Relaxed structures: Pd8Zn2P

In Pd8Zn2P, one Zn atom in 8 was replaced by Al, Cd or Hg. All runs used one cell of 44 atoms, in which the atoms and the lattice relaxed.

Pd8Zn2P (P4/mmm), relaxed in r2SCAN:
{"group": "P4/mmm", "cell": {"a": 3.879, "c": 10.716}, "sites": [["P", "1a", 0, 0, 0], ["Pd", "2e", 0, 0.5, 0.5], ["Pd", "2g", 0, 0, 0.3171], ["Pd", "4i", 0, 0.5, 0.1316], ["Zn", "2h", 0.5, 0.5, 0.3179]]}

Pd8Zn2P (P4/mmm), relaxed in PBEsol:
{"group": "P4/mmm", "cell": {"a": 3.854, "c": 10.632}, "sites": [["P", "1a", 0, 0, 0], ["Pd", "2e", 0, 0.5, 0.5], ["Pd", "2g", 0, 0, 0.3177], ["Pd", "4i", 0, 0.5, 0.1318], ["Zn", "2h", 0.5, 0.5, 0.3179]]}

Pd8Zn2P (P4/mmm), relaxed in r2SCAN+D3(BJ):
{"group": "P4/mmm", "cell": {"a": 3.857, "c": 10.644}, "sites": [["P", "1a", 0, 0, 0], ["Pd", "2e", 0, 0.5, 0.5], ["Pd", "2g", 0, 0, 0.3173], ["Pd", "4i", 0, 0.5, 0.1319], ["Zn", "2h", 0.5, 0.5, 0.3179]]}

Pd8Zn2P (P4/mmm), relaxed in HSEsol:
{"group": "P4/mmm", "cell": {"a": 3.832, "c": 10.673}, "sites": [["P", "1a", 0, 0, 0], ["Pd", "2e", 0, 0.5, 0.5], ["Pd", "2g", 0, 0, 0.3157], ["Pd", "4i", 0, 0.5, 0.1299], ["Zn", "2h", 0.5, 0.5, 0.3178]]}

Al substituting for Zn in Pd8Zn2P (P4/mmm), 1 in 8, relaxed in r2SCAN:
{"group": "I4mm", "cell": {"a": 7.761, "c": 21.416}, "sites": [["Al", "2a", 0, 0, 0.409], ["P", "8c", 0.2494, 0.2494, 0.75], ["Pd", "8c", 0.247, 0.247, 0.4086], ["Pd", "8c", 0.249, 0.249, 0.0913], ["Pd", "8d", 0, 0.2488, 0.5002], ["Pd", "8d", 0, 0.2492, 0.3158], ["Pd", "8d", 0, 0.25, 0.1844], ["Pd", "8d", 0, 0.25, 0.8162], ["Pd", "8d", 0, 0.2501, 0.6841], ["Pd", "8d", 0, 0.2502, 0.9993], ["Zn", "2a", 0, 0, 0.0906], ["Zn", "2a", 0, 0, 0.5917], ["Zn", "2a", 0, 0, 0.9088], ["Zn", "4b", 0, 0.5, 0.0912], ["Zn", "4b", 0, 0.5, 0.409]]}

Al substituting for Zn in Pd8Zn2P (P4/mmm), 1 in 8, relaxed in PBEsol:
{"group": "I4mm", "cell": {"a": 7.709, "c": 21.264}, "sites": [["Al", "2a", 0, 0, 0.4091], ["P", "8c", 0.2495, 0.2495, 0.75], ["Pd", "8c", 0.2477, 0.2477, 0.4088], ["Pd", "8c", 0.2492, 0.2492, 0.0911], ["Pd", "8d", 0, 0.2491, 0.5002], ["Pd", "8d", 0, 0.2494, 0.3159], ["Pd", "8d", 0, 0.25, 0.1843], ["Pd", "8d", 0, 0.25, 0.8161], ["Pd", "8d", 0, 0.2501, 0.9994], ["Pd", "8d", 0, 0.2502, 0.684], ["Zn", "2a", 0, 0, 0.0907], ["Zn", "2a", 0, 0, 0.5916], ["Zn", "2a", 0, 0, 0.9089], ["Zn", "4b", 0, 0.5, 0.0911], ["Zn", "4b", 0, 0.5, 0.409]]}

Al substituting for Zn in Pd8Zn2P (P4/mmm), 1 in 8, relaxed in r2SCAN+D3(BJ):
{"group": "I4mm", "cell": {"a": 7.717, "c": 21.273}, "sites": [["Al", "2a", 0, 0, 0.409], ["P", "8c", 0.2495, 0.2495, 0.75], ["Pd", "8c", 0.2473, 0.2473, 0.4086], ["Pd", "8c", 0.2491, 0.2491, 0.0913], ["Pd", "8d", 0, 0.2489, 0.5002], ["Pd", "8d", 0, 0.2493, 0.3159], ["Pd", "8d", 0, 0.25, 0.1843], ["Pd", "8d", 0, 0.25, 0.8163], ["Pd", "8d", 0, 0.2501, 0.684], ["Pd", "8d", 0, 0.2502, 0.9993], ["Zn", "2a", 0, 0, 0.0907], ["Zn", "2a", 0, 0, 0.5916], ["Zn", "2a", 0, 0, 0.9089], ["Zn", "4b", 0, 0.5, 0.0911], ["Zn", "4b", 0, 0.5, 0.409]]}

Cd substituting for Zn in Pd8Zn2P (P4/mmm), 1 in 8, relaxed in r2SCAN:
{"group": "I4mm", "cell": {"a": 7.773, "c": 21.533}, "sites": [["Cd", "2a", 0, 0, 0.4092], ["P", "8c", 0.2499, 0.2499, 0.7494], ["Pd", "8c", 0.2443, 0.2443, 0.9085], ["Pd", "8c", 0.2499, 0.2499, 0.5918], ["Pd", "8d", 0, 0.2487, 0.0011], ["Pd", "8d", 0, 0.2489, 0.8147], ["Pd", "8d", 0, 0.2499, 0.1839], ["Pd", "8d", 0, 0.2499, 0.684], ["Pd", "8d", 0, 0.2537, 0.3146], ["Pd", "8d", 0, 0.2547, 0.5014], ["Zn", "2a", 0, 0, 0.0917], ["Zn", "2a", 0, 0, 0.5906], ["Zn", "2a", 0, 0, 0.909], ["Zn", "4b", 0, 0.5, 0.092], ["Zn", "4b", 0, 0.5, 0.4089]]}

Cd substituting for Zn in Pd8Zn2P (P4/mmm), 1 in 8, relaxed in PBEsol:
{"group": "I4mm", "cell": {"a": 7.721, "c": 21.363}, "sites": [["Cd", "2a", 0, 0, 0.4092], ["P", "8c", 0.2499, 0.2499, 0.7494], ["Pd", "8c", 0.2447, 0.2447, 0.9088], ["Pd", "8c", 0.2499, 0.2499, 0.5916], ["Pd", "8d", 0, 0.2488, 0.001], ["Pd", "8d", 0, 0.2488, 0.8149], ["Pd", "8d", 0, 0.2499, 0.1839], ["Pd", "8d", 0, 0.2499, 0.6839], ["Pd", "8d", 0, 0.2536, 0.3147], ["Pd", "8d", 0, 0.2544, 0.5013], ["Zn", "2a", 0, 0, 0.0916], ["Zn", "2a", 0, 0, 0.5906], ["Zn", "2a", 0, 0, 0.9091], ["Zn", "4b", 0, 0.5, 0.0919], ["Zn", "4b", 0, 0.5, 0.409]]}

Cd substituting for Zn in Pd8Zn2P (P4/mmm), 1 in 8, relaxed in r2SCAN+D3(BJ):
{"group": "I4mm", "cell": {"a": 7.728, "c": 21.386}, "sites": [["Cd", "2a", 0, 0, 0.4093], ["P", "8c", 0.2499, 0.2499, 0.7494], ["Pd", "8c", 0.2446, 0.2446, 0.9086], ["Pd", "8c", 0.2499, 0.2499, 0.5918], ["Pd", "8d", 0, 0.2487, 0.001], ["Pd", "8d", 0, 0.2489, 0.8149], ["Pd", "8d", 0, 0.2499, 0.1838], ["Pd", "8d", 0, 0.2499, 0.6838], ["Pd", "8d", 0, 0.2537, 0.3147], ["Pd", "8d", 0, 0.2547, 0.5013], ["Zn", "2a", 0, 0, 0.0917], ["Zn", "2a", 0, 0, 0.5906], ["Zn", "2a", 0, 0, 0.909], ["Zn", "4b", 0, 0.5, 0.092], ["Zn", "4b", 0, 0.5, 0.4089]]}

Hg substituting for Zn in Pd8Zn2P (P4/mmm), 1 in 8, relaxed in r2SCAN:
{"group": "I4mm", "cell": {"a": 7.776, "c": 21.55}, "sites": [["Hg", "2a", 0, 0, 0.4099], ["P", "8c", 0.2498, 0.2498, 0.7492], ["Pd", "8c", 0.2434, 0.2434, 0.9085], ["Pd", "8c", 0.2498, 0.2498, 0.092], ["Pd", "8d", 0, 0.2481, 0.0013], ["Pd", "8d", 0, 0.2488, 0.8143], ["Pd", "8d", 0, 0.2499, 0.6838], ["Pd", "8d", 0, 0.25, 0.1841], ["Pd", "8d", 0, 0.2538, 0.3145], ["Pd", "8d", 0, 0.2559, 0.5016], ["Zn", "2a", 0, 0, 0.0921], ["Zn", "2a", 0, 0, 0.5906], ["Zn", "2a", 0, 0, 0.909], ["Zn", "4b", 0, 0.5, 0.0918], ["Zn", "4b", 0, 0.5, 0.4089]]}

Hg substituting for Zn in Pd8Zn2P (P4/mmm), 1 in 8, relaxed in PBEsol:
{"group": "I4mm", "cell": {"a": 7.724, "c": 21.38}, "sites": [["Hg", "2a", 0, 0, 0.4098], ["P", "8c", 0.2499, 0.2499, 0.7492], ["Pd", "8c", 0.244, 0.244, 0.9087], ["Pd", "8c", 0.2497, 0.2497, 0.0917], ["Pd", "8d", 0, 0.2483, 0.0012], ["Pd", "8d", 0, 0.2488, 0.8146], ["Pd", "8d", 0, 0.2499, 0.6837], ["Pd", "8d", 0, 0.25, 0.184], ["Pd", "8d", 0, 0.2536, 0.3146], ["Pd", "8d", 0, 0.2554, 0.5015], ["Zn", "2a", 0, 0, 0.092], ["Zn", "2a", 0, 0, 0.5907], ["Zn", "2a", 0, 0, 0.909], ["Zn", "4b", 0, 0.5, 0.0918], ["Zn", "4b", 0, 0.5, 0.4089]]}

Hg substituting for Zn in Pd8Zn2P (P4/mmm), 1 in 8, relaxed in r2SCAN+D3(BJ):
{"group": "I4mm", "cell": {"a": 7.732, "c": 21.403}, "sites": [["Hg", "2a", 0, 0, 0.4099], ["P", "8c", 0.2498, 0.2498, 0.7492], ["Pd", "8c", 0.2436, 0.2436, 0.9085], ["Pd", "8c", 0.2497, 0.2497, 0.0919], ["Pd", "8d", 0, 0.2481, 0.0013], ["Pd", "8d", 0, 0.2488, 0.8145], ["Pd", "8d", 0, 0.2499, 0.6836], ["Pd", "8d", 0, 0.25, 0.184], ["Pd", "8d", 0, 0.2538, 0.3146], ["Pd", "8d", 0, 0.2558, 0.5016], ["Zn", "2a", 0, 0, 0.0921], ["Zn", "2a", 0, 0, 0.5906], ["Zn", "2a", 0, 0, 0.9089], ["Zn", "4b", 0, 0.5, 0.0919], ["Zn", "4b", 0, 0.5, 0.4089]]}

Hg substituting for Zn in Pd8Zn2P (P4/mmm), 1 in 8, relaxed in HSEsol:
{"group": "I4mm", "cell": {"a": 7.684, "c": 21.432}, "sites": [["Hg", "2a", 0, 0, 0.4098], ["P", "8c", 0.2499, 0.2499, 0.7492], ["Pd", "8c", 0.2438, 0.2438, 0.9078], ["Pd", "8c", 0.2497, 0.2497, 0.0926], ["Pd", "8d", 0, 0.2482, 0.0012], ["Pd", "8d", 0, 0.249, 0.8136], ["Pd", "8d", 0, 0.2499, 0.6845], ["Pd", "8d", 0, 0.25, 0.1849], ["Pd", "8d", 0, 0.253, 0.3139], ["Pd", "8d", 0, 0.2552, 0.5015], ["Zn", "2a", 0, 0, 0.0922], ["Zn", "2a", 0, 0, 0.5907], ["Zn", "2a", 0, 0, 0.9089], ["Zn", "4b", 0, 0.5, 0.0917], ["Zn", "4b", 0, 0.5, 0.4089]]}
